Relaxed structures: P4/mmm FePd(100) on Cmcm Pd3S(001)

2 cells of FePd(100) on 1 of Pd3S(001), with [01-1] along [1-10]; the film is strained by −0.8% and −1.0% in the plane and +1.0% along its normal. The learned potential PET-MAD placed the film on the substrate, for up to three pairs of terminations. DFT then relaxed up to 6 Å on each side of the interface, with the rest of the substrate held and the rest of the film rigid, and the same atoms of each slab alone.

The interface (10 Fe, 22 Pd and 4 S atoms), relaxed in r2SCAN+rVV10:
36
Lattice="4.5546 0 0 1.4028 4.3332 0 0 0 38.4" pbc="T T F"
Pd 1.495 4.212 6.709
S 3.591 1.329 8.025
Pd 1.386 1.92 8.172
Pd 3.707 3.608 8.173
Pd 1.413 4.323 9.679
Pd 2.302 0.662 11.247
Pd 4.622 2.349 11.247
S 2.398 2.972 11.255
Pd 0 0 12.809
S 3.573 1.343 14.383
Pd 1.319 2.007 14.368
Pd 3.637 3.692 14.362
Pd 4.542 0.007 15.983
S 2.515 2.787 17.261
Pd 2.317 0.467 17.732
Pd 4.787 2.265 17.72
Fe 4.469 0.114 19.213
Fe 2.766 2.457 19.439
Pd 2.174 0.231 20.614
Pd 5.064 2.332 20.613
Fe 4.428 0.168 21.977
Fe 2.822 2.377 22.033
Pd 2.143 0.191 23.335
Pd 5.109 2.348 23.334
Fe 4.414 0.185 24.679
Fe 2.838 2.352 24.679
Pd 2.137 0.185 26.043
Pd 5.115 2.352 26.043
Fe 4.414 0.185 27.406
Fe 2.838 2.352 27.406
Pd 2.137 0.185 28.769
Pd 5.115 2.352 28.769
Fe 4.414 0.185 30.132
Fe 2.838 2.352 30.132
Pd 2.137 0.185 31.496
Pd 5.115 2.352 31.496

The slab of Cmcm Pd3S(001) alone (12 Pd and 4 S atoms), relaxed in r2SCAN+rVV10:
16
Lattice="4.5546 0 0 1.4028 4.3332 0 0 0 24" pbc="T T F"
Pd 1.495 4.212 6.536
S 3.591 1.329 7.852
Pd 1.386 1.92 7.999
Pd 3.707 3.608 8
Pd 1.413 4.323 9.506
Pd 2.302 0.662 11.073
Pd 4.622 2.349 11.074
S 2.398 2.972 11.081
Pd 0 0 12.636
S 3.549 1.382 14.16
Pd 1.309 2.032 14.253
Pd 3.621 3.714 14.254
Pd 4.504 0.069 15.774
Pd 2.188 0.831 17.135
Pd 4.493 2.508 17.135
S 2.281 3.127 17.504

The strained slab of P4/mmm FePd(100) alone (10 Fe and 10 Pd atoms), relaxed in r2SCAN+rVV10:
20
Lattice="4.5546 0 0 1.4028 4.3332 0 0 0 25.6" pbc="T T F"
Fe 0.636 0.366 6.884
Fe 3.613 2.536 6.884
Pd 2.914 0.369 7.999
Pd 1.335 2.533 7.999
Fe 0.636 0.366 9.372
Fe 3.612 2.536 9.372
Pd 2.913 0.369 10.765
Pd 1.335 2.534 10.765
Fe 0.634 0.369 12.118
Fe 3.613 2.535 12.118
Pd 2.912 0.369 13.482
Pd 1.336 2.535 13.482
Fe 0.634 0.369 14.845
Fe 3.613 2.535 14.845
Pd 2.912 0.369 16.208
Pd 1.336 2.535 16.208
Fe 0.634 0.369 17.572
Fe 3.613 2.535 17.572
Pd 2.912 0.369 18.935
Pd 1.336 2.535 18.935

The interface (10 Fe, 22 Pd and 4 S atoms), relaxed in r2SCAN+rVV10:
36
Lattice="4.5546 0 0 1.4028 4.3332 0 0 0 38.4" pbc="T T F"
S 3.633 1.27 6.95
Pd 1.419 1.893 7.205
Pd 3.725 3.571 7.207
Pd 1.427 4.307 8.62
Pd 2.303 0.668 10.192
Pd 4.62 2.351 10.193
S 2.395 2.979 10.213
Pd 0 0 11.764
Pd 1.351 1.965 13.301
Pd 3.665 3.649 13.306
S 3.598 1.31 13.367
Pd 1.457 4.239 14.9
S 2.516 2.76 16.321
Pd 2.421 0.447 16.591
Pd 4.747 2.143 16.599
Pd 1.58 4.052 18.004
Fe 0.998 1.773 19.215
Fe 3.925 3.898 19.214
Pd 3.278 1.71 20.512
Pd 1.697 3.887 20.626
Fe 1.015 1.705 21.929
Fe 3.982 3.862 21.928
Pd 3.296 1.687 23.277
Pd 1.72 3.854 23.305
Fe 1.019 1.686 24.632
Fe 3.998 3.853 24.632
Pd 3.297 1.686 25.995
Pd 1.721 3.853 25.995
Fe 1.019 1.686 27.358
Fe 3.998 3.853 27.358
Pd 3.297 1.686 28.722
Pd 1.721 3.853 28.722
Fe 1.019 1.686 30.085
Fe 3.998 3.853 30.085
Pd 3.297 1.686 31.448
Pd 1.721 3.853 31.448

The slab of Cmcm Pd3S(001) alone (12 Pd and 4 S atoms), relaxed in r2SCAN+rVV10:
16
Lattice="4.5546 0 0 1.4028 4.3332 0 0 0 24" pbc="T T F"
S 3.633 1.27 6.513
Pd 1.419 1.893 6.767
Pd 3.725 3.571 6.77
Pd 1.427 4.307 8.182
Pd 2.303 0.668 9.755
Pd 4.62 2.351 9.755
S 2.395 2.979 9.776
Pd 0 0 11.327
S 3.561 1.365 12.883
Pd 1.324 2.007 12.902
Pd 3.64 3.692 12.903
Pd 4.54 0.02 14.456
Pd 2.243 0.744 15.975
Pd 4.56 2.428 15.975
S 2.352 3.031 16.103
Pd 4.465 0.121 17.444

The interface (10 Fe, 22 Pd and 4 S atoms), relaxed in r2SCAN+rVV10:
36
Lattice="4.5546 0 0 1.4028 4.3332 0 0 0 38.4" pbc="T T F"
S 3.633 1.27 6.893
Pd 1.419 1.893 7.148
Pd 3.725 3.571 7.151
Pd 1.427 4.307 8.563
Pd 2.303 0.668 10.136
Pd 4.62 2.351 10.136
S 2.395 2.979 10.157
Pd 0 0 11.708
S 3.562 1.364 13.268
Pd 1.319 2.01 13.276
Pd 3.64 3.698 13.271
Pd 4.546 0.013 14.838
Pd 2.288 0.661 16.445
Pd 4.627 2.362 16.445
S 2.402 2.962 16.369
Pd 1.404 4.333 17.902
Pd 2.274 0.099 19.271
Pd 5.164 2.201 19.271
Fe 4.527 0.04 20.6
Fe 2.92 2.248 20.578
Pd 2.251 0.063 21.963
Pd 5.206 2.213 21.963
Fe 4.522 0.047 23.337
Fe 2.932 2.232 23.331
Pd 2.238 0.056 24.668
Pd 5.217 2.222 24.668
Fe 4.515 0.056 26.031
Fe 2.939 2.222 26.031
Pd 2.238 0.056 27.394
Pd 5.217 2.222 27.394
Fe 4.515 0.056 28.758
Fe 2.939 2.222 28.758
Pd 2.238 0.056 30.121
Pd 5.217 2.222 30.121
Fe 4.515 0.056 31.484
Fe 2.939 2.222 31.484

The strained slab of P4/mmm FePd(100) alone (10 Fe and 10 Pd atoms), relaxed in r2SCAN+rVV10:
20
Lattice="4.5546 0 0 1.4028 4.3332 0 0 0 25.6" pbc="T T F"
Pd 2.236 0.059 6.731
Pd 5.215 2.225 6.731
Fe 4.514 0.058 8.067
Fe 2.938 2.225 8.067
Pd 2.237 0.057 9.414
Pd 5.216 2.224 9.414
Fe 4.515 0.057 10.789
Fe 2.939 2.223 10.789
Pd 2.239 0.056 12.118
Pd 5.217 2.222 12.118
Fe 4.516 0.056 13.482
Fe 2.94 2.222 13.482
Pd 2.239 0.056 14.845
Pd 5.217 2.222 14.845
Fe 4.516 0.056 16.208
Fe 2.94 2.222 16.208
Pd 2.239 0.056 17.572
Pd 5.217 2.222 17.572
Fe 4.516 0.056 18.935
Fe 2.94 2.222 18.935
